Relaxed point defects in KCl (Cmcm)

Each is one defect in a periodic cell, named by the atoms that it adds and removes. Nearby atoms may have rearranged, and its site needn't be the most stable one. Unless it was free, the lattice is the bulk crystal's, which may come from another functional.

One K vacancy (Cl48K47, charge -1), relaxed in r2SCAN:
95
Lattice="0 11.7976 9.837 0 11.7976 -9.837 -11.9468 0 9.837" pbc="T T T"
K 0 10.7 -6.337
Cl -2.045 13.2 -6.029
Cl -0.001 4.511 -3.701
K -1.977 7.288 -3.695
Cl -5.973 10.366 -3.689
Cl -1.984 10.391 -3.675
K -4.001 13.158 -3.658
K -0.001 13.166 -3.676
Cl 0 16.307 -3.674
Cl -0.002 7.363 -1.254
K -1.957 4.472 -1.2
Cl -3.979 7.302 -1.231
K -7.966 10.432 -1.245
K -3.977 10.418 -1.226
K 0 10.457 -1.234
Cl -5.995 13.2 -1.208
Cl -1.995 13.236 -1.206
K -1.993 16.355 -1.233
Cl -0.001 19.182 -1.221
Cl -3.991 4.493 1.23
Cl -0.001 4.663 1.23
K -5.976 7.256 1.23
K -1.973 7.262 1.23
Cl -9.833 10.301 1.229
Cl -5.946 10.36 1.23
Cl -1.983 10.395 1.23
K -8.193 13.163 1.231
K -4.027 13.157 1.23
K -0.001 13.186 1.231
Cl -7.957 16.291 1.231
Cl -3.977 16.28 1.23
Cl 0 16.306 1.23
K -5.973 19.053 1.23
K -1.984 19.056 1.229
Cl -2.113 22.1 1.23
K -5.96 4.515 3.686
K -1.956 4.472 3.661
Cl -7.958 7.291 3.695
Cl -3.979 7.302 3.691
Cl -0.001 7.36 3.714
K -7.965 10.431 3.703
K -3.977 10.418 3.686
K 0 10.456 3.691
Cl -5.995 13.199 3.667
Cl -1.997 13.24 3.667
K -9.992 16.269 3.661
K -5.987 16.313 3.686
K -1.992 16.358 3.693
Cl -7.97 19.1 3.691
Cl -3.991 19.088 3.695
Cl -0.001 19.182 3.679
K -3.981 22.229 3.703
Cl -9.903 13.2 3.808
K -7.946 1.361 6.118
Cl -7.967 4.485 6.15
Cl -3.981 4.485 6.147
K -5.974 7.244 6.149
K -9.972 7.288 6.142
Cl -5.973 10.367 6.149
Cl -1.983 10.392 6.133
K -4.002 13.159 6.118
K -0.001 13.168 6.136
Cl -7.966 16.283 6.147
Cl -3.98 16.283 6.149
K -5.975 19.041 6.149
K -1.977 7.288 6.154
Cl -9.962 10.391 6.163
K -7.948 13.159 6.179
K -9.972 19.085 6.154
Cl -9.902 1.404 8.489
Cl -2.046 13.202 8.49
K -9.991 4.472 8.637
K -5.989 4.516 8.611
Cl -7.97 7.302 8.606
Cl -3.99 7.291 8.601
K -7.97 10.419 8.611
K -3.98 10.433 8.593
Cl -9.953 13.236 8.631
Cl -5.954 13.2 8.63
K -5.959 16.313 8.61
K -9.954 16.355 8.604
Cl -7.959 19.088 8.601
K 0 10.701 8.795
K -9.977 7.262 11.067
Cl -9.964 10.395 11.067
Cl -6 10.36 11.066
K -7.922 13.157 11.067
K -3.756 13.163 11.068
Cl -7.97 16.28 11.067
K -9.965 19.055 11.066
K -7.969 10.418 13.523
Cl -9.951 13.239 13.504
Cl -5.953 13.199 13.504
K -9.956 16.357 13.53
Cl -9.963 10.391 15.969
